Relaxed surfaces of Cd2GaCuTe4 (I-4)

Miller indices refer to the conventional cell with roughly a = 6.3 Å, c = 12.4 Å. A slab's termination, or an adsorbate's site, needn't be the most stable one. Unless it was free, the lattice is the bulk crystal's, which may come from another functional.

A (102) slab (10 Cd, 5 Cu, 5 Ga and 20 Te atoms), relaxed in r2SCAN+rVV10 with the first 8 atoms held:
40
Lattice="6.2864 0 0 0 17.624 0 0 0 23.4599" pbc="T T F"
Te 4.737 15.506 11.595
Te 4.907 2.082 11.692
Ga 0 4.327 11.703
Cd 0 8.733 11.703
Te 4.523 10.926 11.661
Cd 0 13.139 11.703
Cu 0 17.545 11.703
Te 4.693 6.42 11.865
Te 4.627 2.376 6.893
Te 4.709 6.59 7.086
Te 4.564 10.819 7.154
Te 4.405 15.411 7.216
Cu 5.719 4.421 7.839
Cd 5.848 0.134 7.85
Ga 5.837 8.726 7.903
Cd 5.836 13.141 7.919
Cd 3.303 2.261 9.321
Cd 3.159 6.503 9.447
Te 1.631 8.949 9.413
Cu 3.287 10.976 9.387
Te 1.363 4.335 9.459
Te 1.802 13.099 9.511
Ga 3.105 15.402 9.493
Te 1.628 17.559 9.698
Te 1.636 4.527 13.794
Te 1.486 17.445 13.795
Cd 3.124 2.144 13.906
Te 1.777 8.615 13.897
Ga 3.108 10.899 13.945
Te 1.524 13.007 14.047
Cd 3.266 15.189 14.003
Cu 3.348 6.532 14.08
Cd 5.794 4.343 15.549
Cd 5.776 8.645 15.525
Cu 5.772 13.116 15.502
Ga 5.874 17.427 15.512
Te 4.493 11.046 16.128
Te 4.635 1.901 16.331
Te 4.363 6.468 16.43
Te 4.81 15.271 16.353

A (110) slab (12 Cd, 6 Cu, 6 Ga and 24 Te atoms), relaxed in r2SCAN+rVV10:
48
Lattice="8.8903 0 0 0 12.3503 0 0 0 27.7155" pbc="T T F"
Te 8.803 4.776 6.993
Te 4.73 11.133 7.043
Cu 1.372 3.169 8.009
Cd 3.154 9.32 8.07
Te 6.746 7.802 9.109
Te 6.471 1.857 9.207
Ga 8.59 5.902 9.212
Te 2.299 1.362 9.328
Ga 4.673 12.332 9.324
Te 1.988 7.521 9.647
Cd 8.631 0.417 9.996
Cd 4.535 6.433 9.992
Cu 6.777 2.895 11.516
Te 8.705 4.606 11.523
Te 4.349 10.792 11.481
Cd 2.142 3.048 11.562
Cd 6.635 9.131 11.601
Cu 2.328 9.205 11.57
Te 0.155 10.64 11.741
Te 4.628 4.387 11.832
Te 6.831 1.502 13.681
Te 2.392 7.739 13.719
Cd 4.423 0.015 13.849
Ga 0.017 12.222 13.848
Ga 4.428 6.047 13.868
Cd 0.022 6.19 13.867
Te 2.053 1.564 13.997
Te 6.504 7.677 14.035
Te 8.708 10.562 15.883
Te 4.29 4.464 15.974
Cu 2.117 3.03 16.145
Cd 6.7 2.955 16.115
Te 0.096 4.617 16.234
Cu 6.558 9.071 16.2
Cd 2.303 9.223 16.153
Te 4.631 10.781 16.193
Cd 8.8 0.258 17.723
Cd 4.704 6.592 17.719
Te 2.457 1.346 18.069
Ga 8.663 6.157 18.392
Te 2.146 7.537 18.387
Te 6.864 8.032 18.508
Ga 4.745 12.077 18.504
Te 6.59 1.627 18.606
Cd 1.291 3.145 19.645
Cu 3.073 9.344 19.707
Te 8.606 4.958 20.673
Te 4.532 10.951 20.722

A (102) slab (20 Cd, 10 Cu, 10 Ga and 40 Te atoms), relaxed in r2SCAN+rVV10 with the first 32 atoms held:
80
Lattice="6.2864 0 0 0 35.2479 0 0 0 25.3932" pbc="T T F"
Te 1.593 8.936 11.326
Te 1.593 26.56 11.326
Cd 3.143 2.164 11.434
Te 1.379 4.356 11.392
Cd 3.143 6.57 11.434
Cu 3.143 10.976 11.434
Te 1.764 13.137 11.422
Ga 3.143 15.382 11.434
Cd 3.143 19.788 11.434
Te 1.379 21.98 11.392
Cd 3.143 24.194 11.434
Cu 3.143 28.6 11.434
Te 1.764 30.761 11.422
Ga 3.143 33.006 11.434
Te 1.55 17.474 11.595
Te 1.55 35.098 11.595
Te 4.737 15.506 13.529
Te 4.737 33.13 13.529
Te 4.907 2.082 13.625
Ga 0 4.327 13.636
Cd 0 8.733 13.636
Te 4.523 10.926 13.594
Cd 0 13.139 13.636
Cu 0 17.545 13.636
Te 4.907 19.706 13.625
Ga 0 21.951 13.636
Cd 0 26.357 13.636
Te 4.523 28.55 13.594
Cd 0 30.763 13.636
Cu 0 35.169 13.636
Te 4.693 6.42 13.798
Te 4.693 24.043 13.798
Te 1.069 2.364 7.98
Te 3.985 2.464 8.754
Te 4.493 20.024 8.975
Te 4.682 24.227 9.05
Te 4.777 6.371 9.092
Te 4.385 15.363 9.13
Te 4.421 33.158 9.116
Te 4.49 10.717 9.193
Te 4.492 28.503 9.182
Cu 6.089 4.1 9.343
Cd 6.031 0.259 9.388
Ga 5.799 8.594 9.811
Cd 5.787 13.07 9.831
Cd 5.763 17.765 9.754
Cu 5.685 22.058 9.828
Ga 5.781 26.391 9.829
Cd 5.818 30.855 9.794
Te 1.838 4.228 15.663
Te 1.491 17.46 15.722
Te 1.636 22.148 15.727
Te 1.756 8.582 15.847
Te 1.773 26.243 15.83
Te 1.344 35.055 15.822
Ga 3.105 10.89 15.869
Cd 3.243 15.197 15.927
Cd 3.149 19.786 15.854
Ga 3.113 28.533 15.881
Cd 3.14 32.837 15.922
Cu 3.275 6.418 15.978
Te 1.513 12.992 15.979
Cu 3.344 24.166 16.008
Te 1.484 30.599 15.985
Cd 3.495 1.616 16.091
Ga 5.319 35.21 17.127
Cd 6.155 5.1 17.209
Cu 5.76 13.133 17.428
Ga 5.876 17.449 17.435
Cu 5.729 30.784 17.444
Cd 5.751 8.75 17.468
Cd 5.803 21.999 17.491
Cd 5.771 26.306 17.462
Te 4.443 11.096 18.088
Te 4.476 28.69 18.077
Te 4.72 32.943 18.239
Te 4.802 15.289 18.267
Te 4.655 19.538 18.279
Te 4.297 6.537 18.373
Te 4.356 24.11 18.358

A (103) slab (6 Cd, 3 Cu, 3 Ga and 12 Te atoms), relaxed in r2SCAN+rVV10 with the first 10 atoms held:
24
Lattice="6.2864 0 0 -3.1432 11.2716 0 0 0 24.3009" pbc="T T F"
Cu 0 11.087 10.223
Te 1.764 1.937 10.634
Ga 3.143 4.137 11.084
Te 1.55 6.157 11.651
Cd 3.143 8.458 11.945
Te 1.379 10.616 12.332
Cd 0 1.507 12.806
Te 4.737 3.849 13.163
Cu 0 5.828 13.667
Te -1.379 7.95 14.078
Te 1.688 7.165 7.1
Te 4.484 0.095 8.011
Ga 2.619 9.166 8.248
Te 4.365 4.593 8.816
Cd -0.491 2.256 9.062
Cd 0.002 6.639 9.243
Te -1.54 9.065 9.744
Ga 0.019 10.161 14.546
Cd 2.656 3.698 14.917
Te 1.671 1.024 15.052
Cd 2.614 7.647 15.659
Te 1.031 5.439 16.087
Cu 2.966 11.183 16.117
Te 1.189 9.76 16.856

A (101) slab (12 Cd, 6 Cu, 6 Ga and 24 Te atoms), relaxed in r2SCAN+rVV10 with the first 22 atoms held:
48
Lattice="7.6087 0 0 -2.4147 11.4498 0 0 0 31.1872" pbc="T T F"
Te 0.055 1.677 11.938
Te 2.652 7.402 11.938
Cd 5.012 1.178 12.792
Cd 0 6.903 12.792
Te 3.817 3.657 13.456
Te -1.195 9.382 13.456
Cd 1.207 2.904 14.193
Cd 3.804 8.629 14.193
Te -0.085 5.24 15.082
Te 2.511 10.965 15.082
Ga 5.012 4.63 15.594
Ga 0 10.354 15.594
Te 1.043 1.042 16.296
Te 3.64 6.767 16.296
Cu 6.219 0.63 16.994
Cu 1.207 6.355 16.994
Te 5.067 2.855 17.54
Te 0.055 8.58 17.54
Cd 2.415 2.356 18.395
Cd 5.012 8.081 18.395
Te 1.22 4.835 19.059
Te 3.817 10.56 19.059
Te 1.718 8.319 7.586
Te 6.53 2.614 7.833
Cd -0.001 0.424 8.935
Cd -0.32 7.263 8.918
Cd 4.107 2.102 9.178
Te 2.464 4.291 9.211
Te 5.228 9.287 9.522
Ga 2.597 9.044 9.881
Ga 0.125 3.55 10.055
Te 6.179 5.552 10.734
Te 1.265 11.265 10.663
Cu 3.65 5.102 11.329
Cu -1.255 10.861 11.304
Cd 1.193 9.818 19.82
Cd 6.276 3.974 19.933
Te 4.869 6.396 20.622
Te 2.386 0.735 20.671
Ga 7.424 0.266 21.195
Ga 2.365 5.571 21.313
Te 0.91 7.804 21.839
Te 6.196 2.334 22.145
Cu 3.705 2.408 22.062
Cu -1.703 8.109 22.109
Cd 3.207 8.816 22.762
Te 2.476 4.156 23.346
Te 5.388 10.191 23.385
